Relaxed point defects in Bi3NbO7 (C2221)

Each is one defect in a periodic cell, named by the atoms that it adds and removes. Nearby atoms may have rearranged, and its site needn't be the most stable one. Unless it was free, the lattice is the bulk crystal's, which may come from another functional.

One interstitial Ag atom (AgBi18Nb6O42, charge +1), loosely relaxed in r2SCAN:
67
Lattice="3.9405 -5.4571 -7.6116 3.9405 5.4571 -7.6116 7.8811 0 7.6116" pbc="T T T"
Ag 9.423 0.16 -12.809
Bi 7.269 0.007 -11.116
O 7.716 -1.489 -9.657
Bi 5.759 -2.67 -9.456
O 11.922 -0.709 -9.48
O 7.819 1.448 -9.461
Bi 5.998 2.901 -9.541
O 5.038 1.575 -8.003
O 10.261 1.276 -7.885
Nb 11.925 -0.034 -7.578
Bi 8.346 0.029 -7.537
O 10.316 -1.303 -7.3
O 5.42 -1.224 -7.303
O 6.397 4.08 -7.312
O 13.297 -1.327 -7.183
O 3.963 -3.761 -6.225
O 8.039 1.493 -5.926
Bi 9.764 -2.883 -5.804
Bi 6.075 -2.563 -5.751
Bi 5.846 2.513 -5.817
O 7.932 -1.407 -5.681
O 3.926 0.583 -5.698
O 11.808 0.596 -5.677
Bi 10.028 2.641 -5.713
O 4.028 3.773 -5.549
O 2.745 -1.506 -4.194
O 10.5 -1.492 -4.19
O 6.822 3.869 -4.209
O 5.605 -1.237 -4.101
O 9.629 4.169 -4.061
O 13.337 -1.319 -4.025
Nb 3.895 0 -3.791
Nb 11.671 -0.015 -3.792
Nb 7.977 5.417 -3.753
Bi 7.564 0.014 -3.74
O 9.531 -4.207 -3.532
O 5.548 1.253 -3.49
O 13.268 1.247 -3.353
O 10.334 1.326 -3.42
O 2.589 1.362 -3.404
O 6.656 -4.14 -3.348
O 11.865 4 -2.168
O 7.828 -1.513 -2.144
Bi 9.904 -2.61 -1.98
Bi 6.012 2.825 -2
Bi 5.824 -2.67 -1.87
O 3.983 -0.675 -1.909
O 11.733 -0.662 -1.877
O 7.831 1.598 -1.861
O 11.733 -3.976 -1.838
Bi 9.737 2.801 -1.839
O 9.122 -3.98 -0.376
O 2.295 1.156 -0.356
O 5.13 1.497 -0.406
Bi 0.269 0.118 -0.183
O 10.144 1.248 -0.243
Nb 4.019 -0.049 -0.01
Nb 11.82 0.035 -0.023
Bi 8.217 0.023 0.069
O 5.421 -1.366 0.322
O 10.251 -1.309 0.303
O 7.822 1.506 1.629
Bi 9.815 -2.836 1.807
O 7.957 -1.416 1.91
O 3.992 0.529 1.907
Bi 10.024 2.666 1.999
Bi 7.583 -0.059 3.747

One interstitial Ag atom (AgBi18Nb6O42, charge +3), loosely relaxed in r2SCAN:
67
Lattice="3.9405 -5.4571 -7.6116 3.9405 5.4571 -7.6116 7.8811 0 7.6116" pbc="T T T"
Bi 7.547 -0.045 -11.409
Nb 11.753 -0.022 -11.401
O 7.861 -1.475 -9.649
Bi 6.077 2.784 -9.604
Bi 5.817 -2.564 -9.52
O 11.781 -0.665 -9.454
O 7.931 1.524 -9.549
O 6.141 -4.184 -7.865
O 5.533 1.38 -7.926
O 10.169 1.298 -7.818
Nb 4.223 -0.002 -7.58
Nb 11.848 0.016 -7.598
Bi 8.168 0.069 -7.637
O 10.169 -1.218 -7.271
O 6.093 4.178 -7.323
O 5.532 -1.349 -7.202
O 13.171 -1.343 -7.189
O 3.761 -3.864 -5.874
O 7.876 1.441 -5.804
Bi 9.708 -2.651 -5.718
O 11.777 0.609 -5.664
O 4.015 0.665 -5.681
Bi 5.79 2.605 -5.721
O 3.86 3.838 -5.697
Bi 5.983 -2.819 -5.588
O 7.84 -1.557 -5.622
Bi 9.904 2.435 -5.582
O 2.621 -1.409 -4.198
O 10.61 -1.446 -4.108
O 5.509 -1.288 -4.041
O 13.488 -1.288 -4.036
O 6.548 3.959 -4.045
O 9.505 4.16 -4.037
Nb 3.859 0.026 -3.81
Bi 7.447 -0.043 -3.801
Nb 11.832 0.042 -3.769
O 9.51 -4.254 -3.459
O 13.512 1.247 -3.536
O 5.511 1.256 -3.439
O 2.6 1.423 -3.418
O 6.627 -4.028 -3.339
O 10.607 1.459 -3.345
O 7.93 -1.484 -2.094
Bi 9.968 -2.676 -1.992
O 7.948 1.54 -1.961
O 11.811 4.096 -1.999
O 11.812 -4.024 -1.925
O 3.851 -0.64 -1.864
O 11.941 -0.597 -1.856
Bi 6.033 2.82 -1.946
Bi 9.779 2.952 -1.878
Bi 5.853 -2.64 -1.804
Bi 8.765 0.077 -0.381
O 9.138 -3.985 -0.344
O 10.531 1.434 -0.309
O 5.177 1.322 -0.23
Bi 0.207 0.038 -0.026
Nb 3.665 -0.017 -0.027
O 10.525 -1.318 0.346
O 4.99 -1.522 0.518
Ag 6.346 -0.043 0.916
O 7.797 1.316 1.367
O 7.665 -1.437 1.573
Bi 9.766 -2.778 1.801
O 3.782 0.534 1.949
Bi 9.959 2.671 1.929
Bi 7.535 0.016 3.941

One interstitial Ag atom (AgBi18Nb6O42, charge -1), loosely relaxed in r2SCAN:
67
Lattice="3.9405 -5.4571 -7.6116 3.9405 5.4571 -7.6116 7.8811 0 7.6116" pbc="T T T"
Bi 7.662 -0.053 -11.505
O 7.928 1.618 -9.585
Bi 6.094 2.77 -9.647
Bi 5.775 -2.618 -9.514
O 11.812 -0.649 -9.538
O 7.795 -1.423 -9.412
O 5.779 1.279 -7.965
O 10.339 1.299 -7.854
O 5.961 -4.08 -7.78
Nb 11.828 -0.015 -7.66
O 5.716 4.324 -7.691
Nb 4.133 0.019 -7.565
Bi 7.719 0.015 -7.632
O 10.392 -1.431 -7.363
O 5.772 -1.188 -7.247
O 7.908 3.758 -6.853
Bi 6.046 2.843 -5.892
Bi 9.828 -2.849 -5.801
O 4.07 0.616 -5.687
O 11.821 0.558 -5.72
O 3.933 4.041 -5.706
Bi 6.086 -2.808 -5.612
O 4.045 -4.008 -5.524
O 7.973 -1.504 -5.538
O 7.812 1.335 -5.496
Bi 10.062 2.289 -5.459
O 2.79 -1.458 -4.22
O 10.636 -1.511 -4.203
O 13.472 -1.362 -4.12
O 6.438 4.162 -4.148
O 9.405 4.171 -4.135
O 5.624 -1.277 -3.979
Nb 7.794 -5.416 -3.803
Bi 7.527 -0.054 -3.792
Nb 11.894 -0.108 -3.81
Nb 3.985 0.036 -3.782
O 13.526 1.21 -3.645
O 9.453 -4.178 -3.528
O 10.526 1.347 -3.467
O 5.586 1.223 -3.438
O 2.738 1.444 -3.385
O 6.609 -3.963 -3.316
O 11.847 -4.011 -2.024
Bi 9.975 -2.664 -1.963
O 11.558 4.11 -1.986
O 7.962 -1.63 -1.88
O 3.824 -0.675 -1.868
O 11.988 -0.574 -1.917
Bi 5.886 2.813 -1.834
Bi 9.717 2.83 -1.813
Bi 5.88 -2.605 -1.726
O 7.757 1.486 -1.531
O 4.755 1.556 -0.459
O 9.246 -4.107 -0.446
O 10.829 1.529 -0.383
Bi 11.755 -5.44 -0.058
Nb 3.491 0.065 -0.073
Bi 8.222 -0.004 -0.049
O 10.844 -1.475 0.342
O 9.383 4.069 0.283
Ag 5.908 -0.652 0.92
O 7.995 1.631 1.751
Bi 9.885 -2.867 1.902
O 3.732 0.708 1.901
Bi 10.04 2.606 1.862
O 7.957 -1.865 2.369
Bi 7.462 -0.067 3.819

One interstitial Ag atom (AgBi18Nb6O42, atomic moments summing to 0.8 μB), loosely relaxed in r2SCAN:
67
Lattice="3.9405 -5.4571 -7.6116 3.9405 5.4571 -7.6116 7.8811 0 7.6116" pbc="T T T"
Bi 7.538 0.025 -11.463
O 7.875 1.547 -9.55
Bi 6.013 2.814 -9.577
Bi 5.804 -2.616 -9.504
O 7.81 -1.451 -9.457
O 11.796 -0.643 -9.534
O 5.636 1.265 -7.961
O 6.077 -4.239 -7.887
O 10.311 1.317 -7.88
Nb 4.061 -0.005 -7.618
Bi 7.657 0.009 -7.646
Nb 11.84 -0.003 -7.636
O 10.357 -1.398 -7.359
O 6.036 4.167 -7.396
O 5.664 -1.274 -7.302
Bi 9.755 -2.604 -5.69
O 7.871 -1.403 -5.665
O 11.815 0.532 -5.715
O 3.993 0.605 -5.736
Bi 9.906 2.505 -5.687
Bi 5.718 2.666 -5.712
O 3.877 4.051 -5.685
O 3.984 -3.918 -5.569
Bi 6.029 -2.841 -5.648
O 7.692 1.448 -5.612
O 2.527 -1.361 -4.24
O 9.413 4.144 -4.169
O 5.498 -1.272 -4.14
O 10.389 -1.29 -4.105
O 13.435 -1.3 -4.099
O 6.454 4.055 -4.141
Bi 7.411 0.038 -3.893
Nb 3.859 -0.019 -3.839
Nb 11.806 0.03 -3.78
Nb 7.797 5.423 -3.819
O 13.47 1.253 -3.561
O 9.492 -4.258 -3.48
O 5.498 1.269 -3.509
O 6.627 -3.99 -3.437
O 2.677 1.453 -3.448
O 10.653 1.519 -3.423
O 11.813 -3.985 -2.02
Bi 9.968 -2.689 -1.954
O 3.799 -0.727 -1.947
O 11.933 -0.664 -1.92
O 7.878 1.521 -1.879
Bi 5.94 2.848 -1.888
Bi 9.787 2.934 -1.878
Bi 5.77 -2.677 -1.771
O 7.864 -1.538 -1.849
O 11.773 4.04 -1.787
O 4.889 1.436 -0.527
O 9.274 -4.092 -0.376
Bi 8.411 -0.036 -0.405
O 10.625 1.39 -0.438
Nb 3.726 -0.033 -0.081
Bi 0.168 -0.032 0.04
O 10.646 -1.453 0.316
O 9.271 4.045 0.324
O 4.872 -1.627 0.38
Ag 6.265 0.132 1.228
O 7.804 -1.684 1.666
Bi 9.726 -2.828 1.821
O 3.843 0.533 1.866
Bi 9.896 2.649 1.947
O 7.872 1.791 2.389
Bi 7.564 0.11 3.893

One interstitial Ag atom (AgBi18Nb6O42, charge +2, atomic moments summing to 0.9 μB), loosely relaxed in r2SCAN:
67
Lattice="3.9405 -5.4571 -7.6116 3.9405 5.4571 -7.6116 7.8811 0 7.6116" pbc="T T T"
Bi 7.521 -0.026 -11.42
Nb 11.766 -0.014 -11.401
O 7.871 -1.448 -9.589
Bi 6.054 2.814 -9.586
Bi 5.828 -2.593 -9.465
O 11.795 -0.646 -9.475
O 7.933 1.559 -9.531
O 5.427 1.379 -7.971
O 6.157 -4.2 -7.851
O 10.169 1.277 -7.835
Nb 4.133 0.001 -7.604
Bi 8.184 0.044 -7.632
Nb 11.857 0.004 -7.602
O 6.12 4.183 -7.356
O 10.161 -1.231 -7.304
O 5.399 -1.397 -7.205
O 13.101 -1.414 -7.188
O 3.834 -3.874 -5.748
Bi 9.712 -2.639 -5.707
O 7.826 -1.499 -5.656
O 3.968 0.634 -5.708
O 11.786 0.601 -5.678
O 7.835 1.408 -5.719
Bi 5.784 2.644 -5.742
O 3.875 3.911 -5.694
Bi 5.988 -2.827 -5.6
Bi 9.913 2.465 -5.577
O 2.583 -1.389 -4.219
O 10.517 -1.386 -4.125
O 5.509 -1.285 -4.051
O 13.456 -1.296 -4.057
O 6.537 4.026 -4.131
O 9.476 4.127 -4.041
Nb 3.86 0.006 -3.82
Bi 7.446 -0.004 -3.826
Nb 11.819 0.035 -3.769
O 9.541 -4.268 -3.471
O 13.488 1.245 -3.529
O 5.515 1.272 -3.498
O 2.625 1.425 -3.407
O 10.613 1.479 -3.369
O 6.662 -3.994 -3.347
Bi 9.99 -2.673 -1.976
Bi 5.988 2.821 -1.954
O 11.857 -4.004 -1.928
O 7.997 -1.431 -1.935
O 3.857 -0.678 -1.901
O 11.912 -0.646 -1.886
O 7.92 1.515 -1.918
Bi 9.755 2.911 -1.859
O 11.807 4.045 -1.86
Bi 5.834 -2.636 -1.781
O 10.411 1.321 -0.355
O 5.071 1.417 -0.412
O 9.164 -4.018 -0.35
Bi 8.573 0.023 -0.291
Nb 3.782 0.01 -0.054
Bi 0.266 -0.014 0.017
O 10.391 -1.332 0.266
O 4.999 -1.52 0.483
Ag 6.304 0.028 1.283
O 7.791 -1.578 1.719
Bi 9.749 -2.8 1.809
O 3.863 0.563 1.923
O 7.828 1.462 1.891
Bi 9.943 2.64 1.971
Bi 7.594 0.019 3.982

One O vacancy (Bi18Nb6O41), relaxed in r2SCAN:
65
Lattice="3.9405 -5.4571 -7.6116 3.9405 5.4571 -7.6116 0 0 22.8347" pbc="T T T"
Bi 7.482 -0.021 -11.315
Bi 5.791 -2.631 -9.444
O 5.254 1.422 -8.01
Nb 4.014 0.054 -7.639
O 5.264 -1.37 -7.239
Bi 5.809 2.689 -5.774
Bi 5.736 -2.798 -5.651
O 3.941 0.569 -5.709
O 3.941 3.911 -5.709
O 2.617 -1.37 -4.178
O 5.53 -1.277 -4.089
Bi 7.463 -0.058 -3.774
Nb 3.867 0.054 -3.779
O 5.503 1.259 -3.477
O 2.627 1.422 -3.408
O 3.881 4.033 -2.16
Bi 2.09 -2.631 -1.973
O 3.947 -3.919 -1.94
O 3.935 -0.629 -1.915
Bi 5.783 -2.7 -1.831
O 2.335 1.211 -0.361
O 5.176 1.426 -0.413
Bi 0.399 -0.021 -0.103
Nb 4.003 0.002 0.001
O 2.33 -1.272 0.29
O 5.231 -1.436 0.355
O 4.031 -3.946 1.773
O 3.942 0.508 1.895
Bi 5.747 2.684 1.879
O 3.954 4.091 1.979
O 2.675 -1.452 3.428
O 5.558 -1.268 3.475
Bi 7.512 0.017 3.626
Nb 3.889 -0.009 3.802
O 5.54 1.239 4.085
O 2.667 1.384 4.201
Bi 2.081 -2.628 5.639
O 3.941 -3.816 5.709
O 3.941 -0.629 5.709
O 3.941 4.101 5.709
Bi 5.8 -2.628 5.778
O 5.214 1.384 7.216
O 2.341 1.239 7.333
Nb 3.992 -0.009 7.615
Bi 0.369 0.017 7.792
O 2.323 -1.268 7.943
O 5.206 -1.452 7.989
O 3.927 4.091 9.438
O 3.939 0.508 9.523
Bi 2.134 2.684 9.538
O 3.85 -3.946 9.644
O 2.65 -1.436 11.063
O 5.551 -1.272 11.128
Nb 3.878 0.002 11.416
O 5.546 1.211 11.778
O 2.705 1.426 11.83
Bi 2.098 -2.7 13.249
O 3.946 -0.629 13.332
O 3.935 -3.919 13.357
O 4 4.033 13.578
O 2.378 1.259 14.894
Bi 0.418 -0.058 15.192
O 2.352 -1.277 15.506
Bi 2.145 -2.798 17.068
Bi 2.072 2.689 17.192
